Relaxed surfaces of Si2Se3S (I212121)

Miller indices refer to the conventional cell with roughly a = 5.7 Å, b = 5.6 Å, c = 36.4 Å. A slab's termination, or an adsorbate's site, needn't be the most stable one. Unless it was free, the lattice is the bulk crystal's, which may come from another functional.

A (001) slab (8 S, 24 Se and 16 Si atoms), relaxed in r2SCAN+rVV10:
48
Lattice="5.645 0 0 0 11.1684 0 0 0 32.201" pbc="T T F"
Se 4.243 3.11 6.514
Se 4.243 8.694 6.514
Si 3.257 3.855 8.18
Si 3.257 9.439 8.18
Se 4.182 0.092 9.127
Se 4.182 5.677 9.127
Se 1.51 2.868 9.25
Se 1.51 8.452 9.25
Si 2.793 1.371 10.409
Si 2.793 6.955 10.409
S 1.403 0.146 11.48
S 4.225 2.592 11.472
S 1.403 5.731 11.48
S 4.225 8.176 11.472
Si 5.642 1.38 12.543
Si 5.642 6.964 12.543
Se 1.352 2.789 13.714
Se 4.291 5.556 13.718
Se 1.352 8.373 13.714
Se 4.291 11.14 13.718
Si 0 4.172 14.919
Si 0 9.757 14.919
Se 4.234 2.815 16.1
Se 1.411 5.529 16.1
Se 4.234 8.4 16.1
Se 1.411 11.113 16.1
Si 2.822 4.172 17.282
Si 2.822 9.757 17.282
Se 1.471 2.789 18.487
Se 4.177 5.556 18.483
Se 1.471 8.373 18.487
Se 4.177 11.14 18.483
Si 2.826 1.38 19.658
Si 2.826 6.964 19.658
S 1.419 0.146 20.721
S 4.242 2.592 20.729
S 1.419 5.731 20.721
S 4.242 8.176 20.729
Si 0.03 1.371 21.792
Si 0.03 6.955 21.792
Se 1.312 2.868 22.951
Se 1.312 8.452 22.951
Se 4.285 0.092 23.074
Se 4.285 5.677 23.074
Si 5.211 3.855 24.021
Si 5.211 9.439 24.021
Se 4.224 3.11 25.687
Se 4.224 8.694 25.687

A (101) slab (8 S, 24 Se and 16 Si atoms), relaxed in r2SCAN+rVV10 with the first 17 atoms held:
48
Lattice="5.5842 0 0 2.7921 18.5173 0 0 0 25.6679" pbc="T T F"
S 2.607 15.022 10.742
Se 5.501 12.895 11.061
Se 2.792 10.554 11.473
Si 1.396 0.125 11.619
Se 5.668 8.199 11.785
Si 6.98 16.294 11.981
S 2.978 6.075 12.122
Se 5.601 3.875 12.529
Se 2.755 1.506 12.834
Se 2.809 17.654 13.139
S 5.77 15.454 13.546
Si 4.188 5.235 13.687
Se 2.876 13.33 13.883
Si 1.396 2.886 14.049
Se 5.584 10.974 14.195
Se 2.708 8.634 14.607
S 5.399 6.507 14.926
Se 5.484 2.972 7.049
Se 2.656 0.572 7.135
S 5.777 14.625 7.954
Se 2.874 12.538 8.282
Si 1.496 1.817 8.393
Se 5.602 10.145 8.59
Si 4.396 4.023 8.652
Se 2.71 7.785 9.018
S 5.404 5.718 9.317
Si 6.883 13.838 9.453
Se 2.522 3.556 9.658
Si 4.183 11.509 9.846
Se 5.633 1.041 10.01
Si 6.97 9.254 10.203
Se 5.57 17.257 10.465
Si 4.159 6.983 10.601
Si 6.992 14.59 15.089
Se 2.754 4.295 15.204
Si 4.185 12.309 15.46
Se 5.593 2.082 15.732
Si 6.982 10.037 15.818
Se 5.74 18.275 15.952
Si 4.09 7.703 16.222
S 2.586 15.897 16.276
Se 5.528 13.739 16.656
Si 1.115 0.506 16.852
Se 2.823 11.384 17.073
Se 5.669 9.005 17.381
S 3.004 6.904 17.724
Si 6.749 16.868 17.673
Se 2.851 18.367 18.654

A (015) slab (12 S, 36 Se and 24 Si atoms), relaxed in r2SCAN+rVV10 with the first 26 atoms held:
72
Lattice="5.645 0 0 -2.8225 23.0178 0 0 0 26.8949" pbc="T T F"
Se 1.471 21.109 11.065
Se -1.445 12.356 11.39
Se 1.471 3.602 11.715
S 1.404 17.535 12.063
Se 4.25 8.722 12.235
Si 0 15.939 12.367
Se -1.411 22.995 12.53
Se 1.395 14.194 12.897
Si 2.822 21.234 12.895
S 4.241 5.258 13.232
Si 0 12.408 13.186
Se -1.471 19.436 13.258
Si 2.822 3.674 13.546
Se 1.445 10.662 13.61
Si 2.822 17.651 13.673
Se 4.174 1.888 13.962
Si 0 8.916 14.034
S -1.404 16.067 13.988
Si 2.822 0.091 14.325
Se 1.395 7.13 14.322
Se 1.411 21.347 14.69
Si 0 5.386 14.852
Se -1.395 12.602 14.984
S 1.404 3.789 15.157
Se 1.471 17.722 15.505
Se 4.2 8.969 15.83
Se 1.816 6.467 7.089
Se -1.319 14.677 7.131
S 1.401 20.732 7.585
Se -1.366 12.363 7.734
Si -0.114 19.179 7.833
Se 1.224 17.31 8.09
Se 1.292 3.676 8.179
Se -1.569 22.8 8.609
S 4.189 8.633 8.722
Si -0.012 15.514 8.805
Si 2.751 7.014 8.966
Si 0.367 1.776 9.107
Si 2.783 20.931 9.209
Se 1.535 13.956 9.315
Si -0.026 12.312 9.595
S -1.421 19.399 9.579
Se 4.252 5.38 9.708
Se 1.3 10.479 9.703
Si 2.856 3.679 9.89
Se 3.973 1.621 9.979
Si -0.059 8.74 10.344
Se -1.378 16.001 10.561
S 1.412 7.221 10.679
Se 1.456 0.196 16.165
S 1.378 14.044 16.554
Se 4.287 5.275 16.664
Si -0.116 12.553 16.921
Si 2.847 17.665 17.334
Se -1.704 19.736 17.29
Se -1.41 15.949 17.484
S 4.143 2.043 17.644
Se 1.685 7.269 17.609
Si 0.016 8.851 17.606
Se 1.181 10.79 17.702
Si 2.738 0.46 18.03
Si 0.371 19.593 18.1
Si 2.725 14.344 18.244
Si -0.068 6.088 18.368
S -1.522 12.708 18.53
Se 1.18 21.623 18.69
Se 1.281 17.65 19.041
Si -0.231 2.261 19.377
Se 4.532 7.88 19.39
S 1.337 0.79 19.637
Se 0.761 4.339 19.633
Se 1.794 14.976 20.112

A (110) slab (12 S, 36 Se and 24 Si atoms), relaxed in r2SCAN+rVV10 with the first 33 atoms held:
72
Lattice="7.9403 0 0 -3.9702 18.301 0 0 0 25.7095" pbc="T T F"
S 1.215 4.624 10.81
S -2.745 13.677 10.82
Se 5.086 0 10.92
Si 3.074 3.556 10.947
Si -0.896 8.019 10.947
Se 5.035 9.15 10.923
Si -0.896 12.592 10.947
Si 3.074 17.122 10.947
Se 1.063 0 10.973
Se 1.113 9.15 10.97
S 4.934 4.624 11.083
S 0.954 13.677 11.074
Si 1.111 1.179 12.932
Se 3.041 2.388 12.902
Si 5.081 5.709 12.932
Se -0.827 6.775 12.861
Si 5.081 10.282 12.932
Se 3.166 11.526 12.884
Si 1.111 14.745 12.932
Se 3.065 15.913 12.877
Se 7.12 2.388 12.961
Se 3.049 6.775 13.002
Se -0.945 11.526 12.98
Se -0.844 15.913 12.986
S 5.228 4.624 14.78
S 1.268 13.677 14.79
Se 1.159 0 14.89
Si 7.087 3.556 14.917
Si 3.117 8.019 14.917
Se 1.108 9.15 14.893
Se 5.126 9.15 14.94
Si 3.117 12.592 14.917
Si -0.853 17.122 14.917
Se 1.039 0.195 6.461
Se 4.731 9.484 6.683
Si -0.393 2.786 6.857
Si 3.278 11.961 6.946
Se 4.898 0.104 7.013
Se 0.924 9.304 7.017
S 0.961 4.522 7.082
S 4.854 13.553 7.129
Si 2.977 8.497 7.379
Si -1.213 17.689 7.401
Se 3.146 6.699 8.664
Se -0.912 15.88 8.682
Si 1.049 5.625 8.907
Se -0.874 11.583 8.908
Si -2.907 14.681 8.917
Si 5.154 1.225 9
Se 3.2 2.424 8.979
Se -0.941 6.765 8.996
Se 3.118 15.924 8.993
Se 6.998 2.523 9.08
Si 1.044 10.397 9.065
Se 2.93 11.598 9.262
S 1.03 4.586 15.023
Se 1.154 18.238 15.044
S 4.963 13.684 15.052
Si 4.776 1.578 16.559
Si 1.035 10.563 16.634
Si -3.041 15.022 16.71
Si 1.176 5.77 16.793
Se 6.85 2.446 16.896
Se 3.208 6.798 16.852
Se -0.981 15.958 16.872
Se 3.009 11.574 16.966
Se 3.046 16.148 17.265
Se 3.055 2.094 17.602
Se -0.761 10.971 17.598
Se -0.607 6.744 17.708
S 4.147 14.59 18.608
S 0.67 5.06 18.689

A (013) slab (12 S, 36 Se and 24 Si atoms), relaxed in r2SCAN+rVV10 with the first 33 atoms held:
72
Lattice="5.645 0 0 -2.8225 20.1268 0 0 0 29.7153" pbc="T T F"
Se 4.25 8.449 11.406
Si 0 12.254 11.52
S -1.404 15.999 11.495
Se 1.471 3.34 12.028
Se 1.445 10.644 12.319
Se 1.471 17.948 12.61
S 4.241 5.29 13.143
Si 0 9.035 13.117
Se -1.395 12.84 13.232
Se -1.411 20.111 13.622
Si 2.822 3.814 13.799
Se 1.395 7.357 13.793
S 1.404 14.683 14.371
Si 2.822 18.474 14.367
Se 4.174 2.164 14.598
Si 0 5.772 14.695
Se 4.2 9.482 14.858
Si 0 13.193 15.02
Se -1.471 16.801 15.118
Si 2.822 0.491 15.348
S 1.404 4.282 15.344
Se 1.395 11.608 15.923
Si 2.822 15.151 15.917
Se 1.411 18.98 16.093
Se 4.25 6.125 16.484
Si 0 9.93 16.598
S -1.404 13.675 16.573
Se 1.471 1.016 17.105
Se 1.445 8.32 17.396
Se 1.471 15.624 17.688
S 4.241 2.966 18.22
Si 0 6.711 18.195
Se -1.395 10.516 18.309
Se 1.906 5.192 6.903
S 4.167 7.842 7.937
Se -0.977 14.767 7.933
Se 1.312 2.878 8.506
Se 1.091 10.15 8.475
Si 2.799 6.278 8.577
Si 0.11 12.38 8.58
S 1.404 16.975 9.259
Si -0.074 8.382 9.471
Se 4.239 4.87 9.763
Si -0.097 15.5 9.809
Si 0.418 1.15 9.874
Se -1.565 19.161 9.875
Se -1.593 11.735 10.018
S 1.407 6.957 10.114
Si 2.86 3.182 10.188
Se 1.386 13.777 10.529
Se 3.971 1.164 10.646
Si 2.795 17.459 10.817
Si 2.784 1.556 18.895
Se -1.664 17.905 18.921
Se 1.355 5.101 19.039
S 1.437 12.25 19.515
Si 2.85 15.93 19.491
Se 4.03 7.235 19.755
Si -0.093 3.483 19.88
Si 0.348 17.977 19.85
Se 1.268 20.007 19.896
Se -1.411 14.308 20.068
Si -0.077 10.902 20.154
S 1.394 1.996 20.452
Se 1.282 16.343 21.149
Se 1.219 9.235 21.217
Si 2.741 12.878 21.173
Si -0.067 7.441 21.352
Se 4.38 3.876 21.699
S -1.463 11.321 21.718
Se 0.229 6.006 22.901
Se 1.78 13.749 22.878

A (110) slab (12 S, 36 Se and 24 Si atoms), relaxed in r2SCAN+rVV10 with the first 36 atoms held:
72
Lattice="7.9403 0 0 -3.9702 18.301 0 0 0 25.9059" pbc="T T F"
Se 6.968 2.388 10.938
Se 3.1 6.775 10.897
Se -0.847 11.526 10.92
Se -0.948 15.913 10.914
Si 5.038 1.179 10.968
Se 3.107 2.388 10.998
Si 1.068 5.709 10.968
Se -0.965 6.775 11.039
Si 1.068 10.282 10.968
Se 2.982 11.526 11.016
Si -2.902 14.745 10.968
Se 3.083 15.913 11.022
S 1.215 4.624 12.816
S -2.745 13.677 12.826
Se 5.086 0 12.926
Se 5.035 9.15 12.929
Se 1.063 0 12.98
Si 3.074 3.556 12.953
Si -0.896 8.019 12.953
Se 1.113 9.15 12.977
Si -0.896 12.592 12.953
Si 3.074 17.122 12.953
S 4.934 4.624 13.09
S 0.954 13.677 13.08
Si 1.111 1.179 14.938
Se 3.041 2.388 14.908
Si 5.081 5.709 14.938
Se -0.827 6.775 14.867
Si 5.081 10.282 14.938
Se 3.166 11.526 14.89
Si 1.111 14.745 14.938
Se 3.065 15.913 14.884
Se 7.12 2.388 14.968
Se 3.049 6.775 15.009
Se -0.945 11.526 14.986
Se -0.844 15.913 14.992
Si 4.587 5.109 6.77
Se -1.877 17.3 6.837
Se 7.428 2.203 6.951
Se 2.98 6.711 7.012
Se 3.872 10.914 7.439
Si 0.795 0.576 7.721
S 1.543 13.545 8.169
S 5.274 4.691 8.811
Se 4.848 9.289 8.845
Se 4.821 0.09 8.94
Si 3.081 12.539 8.919
Si 7.041 3.521 8.967
Si 2.957 8.016 8.967
Se 0.949 9.126 8.951
S 0.94 4.601 9.093
S -2.941 13.664 9.174
Si -1.171 17.338 9.171
Se 1.02 0.323 9.85
S 5.043 4.63 16.732
Si 3.241 12.77 16.828
S 1.309 13.689 16.821
S -2.972 14.009 16.838
Se 1.258 18.217 16.753
Se 1.205 0.052 16.921
Si -0.782 17.22 16.903
Si 3.145 7.691 16.997
Se 5.106 9.135 16.981
Se 1.383 9.161 16.956
Si 6.804 3.258 17.107
S 0.345 4.087 18.131
Si 3.096 9.76 18.306
Se 5.712 1.605 18.37
Si -2.768 14.578 18.926
Se -1.029 16.067 18.897
Se 3.22 11.837 19.04
Se 3.43 7.687 19.305

A (101) slab (8 S, 24 Se and 16 Si atoms), relaxed in r2SCAN+rVV10 with the first 18 atoms held:
48
Lattice="5.5842 0 0 2.7921 18.5173 0 0 0 24.6512" pbc="T T F"
Si 1.396 9.216 10.217
Se 5.567 17.242 10.467
Si 4.188 6.933 10.569
S 2.607 15.022 10.742
Se 5.501 12.895 11.061
Se 2.792 10.554 11.473
Si 1.396 0.125 11.619
Se 5.668 8.199 11.785
Si 6.98 16.294 11.981
S 2.978 6.075 12.122
Se 5.601 3.875 12.529
Se 2.755 1.506 12.834
Se 2.809 17.654 13.139
S 5.77 15.454 13.546
Si 4.188 5.235 13.687
Se 2.876 13.33 13.883
Si 1.396 2.886 14.049
Se 5.584 10.974 14.195
Se 2.479 0.081 6.983
Se 5.674 2.843 6.996
Se 6.923 16.686 7.373
S 5.903 14.796 7.843
Se 2.869 12.557 8.282
Si 1.587 1.607 8.399
Si 4.518 3.927 8.559
Se 5.585 10.125 8.603
Se 2.72 7.756 9.002
S 5.452 5.645 9.282
Si 6.937 13.823 9.515
Se 2.705 3.285 9.631
Si 4.162 11.479 9.85
Se 5.653 0.985 9.978
Se 2.737 8.745 14.498
S 5.362 6.526 14.883
Si 6.987 14.596 15.09
Se 2.732 4.311 15.195
Se 5.541 1.917 15.511
Si 4.2 12.301 15.463
Si 6.996 10.044 15.792
Si 4.049 7.75 16.15
S 2.693 15.893 16.258
Se 5.392 17.814 16.263
Se 5.526 13.769 16.649
Si 7.56 17.834 16.754
Se 2.822 11.4 17.064
Se 5.673 8.994 17.321
Si 1.062 0.854 17.394
S 2.965 6.958 17.647

A (110) slab (20 S, 60 Se and 40 Si atoms), relaxed in r2SCAN+rVV10 with the first 45 atoms held:
120
Lattice="7.9403 0 0 -3.9702 18.301 0 0 0 33.6493" pbc="T T F"
Si 1.111 1.179 12.932
Se 3.041 2.388 12.902
Si 5.081 5.709 12.932
Si 5.081 10.282 12.932
Si 1.111 14.745 12.932
Se 7.12 2.388 12.961
Se 3.049 6.775 13.002
Se -0.945 11.526 12.98
Se -0.844 15.913 12.986
S 5.228 4.624 14.78
S 1.268 13.677 14.79
Se 1.159 0 14.89
Se 5.076 0 14.943
Si 7.087 3.556 14.917
Si 3.117 8.019 14.917
Se 1.108 9.15 14.893
Se 5.126 9.15 14.94
Si 3.117 12.592 14.917
Si -0.853 17.122 14.917
S 4.967 13.677 15.044
S 1.007 4.624 15.053
Se 3.186 6.775 16.831
Se -0.862 15.913 16.847
Si 5.124 1.179 16.902
Se 3.193 2.388 16.931
Se 7.054 2.388 16.872
Si 1.154 5.709 16.902
Si 1.154 10.282 16.902
Se -0.761 11.526 16.853
Se 3.068 11.526 16.95
Si -2.816 14.745 16.902
Se -0.879 6.775 16.972
Se 3.169 15.913 16.956
S 1.301 4.624 18.75
S -2.66 13.677 18.759
Se 1.149 0 18.913
Se 5.172 0 18.86
Si 3.16 3.556 18.886
Si -0.81 8.019 18.886
Se 1.199 9.15 18.91
Se 5.121 9.15 18.863
Si -0.81 12.592 18.886
Si 3.16 17.122 18.886
S 5.02 4.624 19.023
S 1.04 13.677 19.013
Se 1.033 0.247 6.431
Se 4.658 9.598 6.664
Si -0.395 2.743 6.859
Se 4.9 0.145 6.98
S 0.985 4.471 7.042
Si 3.203 11.972 6.998
Se 0.865 9.363 7.075
S 4.868 13.498 7.144
Si 2.927 8.565 7.371
Si -1.21 17.73 7.359
Se 3.149 6.712 8.557
Se -0.907 15.889 8.589
Si 1.064 5.613 8.837
Se -0.956 6.706 8.935
Si -2.902 14.7 8.872
Se 3.126 15.937 8.934
Si 5.166 1.211 9.002
Se 3.215 2.415 8.986
Se -0.899 11.608 8.977
Se 7.017 2.5 9.095
Si 1.011 10.404 9.157
Se 2.916 11.577 9.333
S 1.263 4.677 10.76
S -2.744 13.825 10.838
Si 3.09 3.556 10.948
Si -0.932 7.939 10.897
Se 5.037 9.128 10.905
Si 3.09 17.088 10.909
Se 1.11 18.229 10.884
Se 1.075 9.039 10.989
Si -0.95 12.671 10.99
Se -2.893 18.278 10.977
S 4.935 4.641 11.076
S 0.92 13.721 11.07
Se -0.825 6.732 12.828
Se 3.17 11.534 12.877
Se 3.069 15.905 12.859
Se 3.129 2.379 20.837
Se -0.724 6.759 20.785
Se 3.245 11.509 20.806
Se 3.123 15.927 20.829
Si 1.188 1.183 20.873
Si 5.196 5.688 20.874
Si 5.171 10.277 20.875
Se -0.87 11.54 20.926
Si 1.164 14.758 20.869
Se 7.205 2.401 20.956
Se 3.182 6.747 20.962
Se -0.782 15.941 20.951
Se 1.213 8.968 22.717
S 1.325 13.679 22.721
S 5.369 4.671 22.757
Si 3.196 12.628 22.806
Se 1.257 0.06 22.859
Si -0.722 3.587 22.912
Si 3.303 7.987 22.869
Se 5.255 9.182 22.902
Si -0.791 17.133 22.901
S 1.167 4.604 22.99
S -2.907 13.717 22.969
Se 1.233 18.236 23.023
Si 1.108 10.454 24.41
Si 4.88 1.592 24.529
Si -3.001 15.032 24.645
Si 1.337 5.774 24.77
Se 3.366 6.812 24.832
Se 3.045 11.525 24.808
Se -0.94 15.958 24.846
Se 6.954 2.465 24.881
Se 3.082 16.158 25.19
Se -0.666 10.844 25.426
Se 3.164 2.106 25.583
Se -0.438 6.718 25.731
S 4.147 14.552 26.513
S 0.864 5.019 26.658
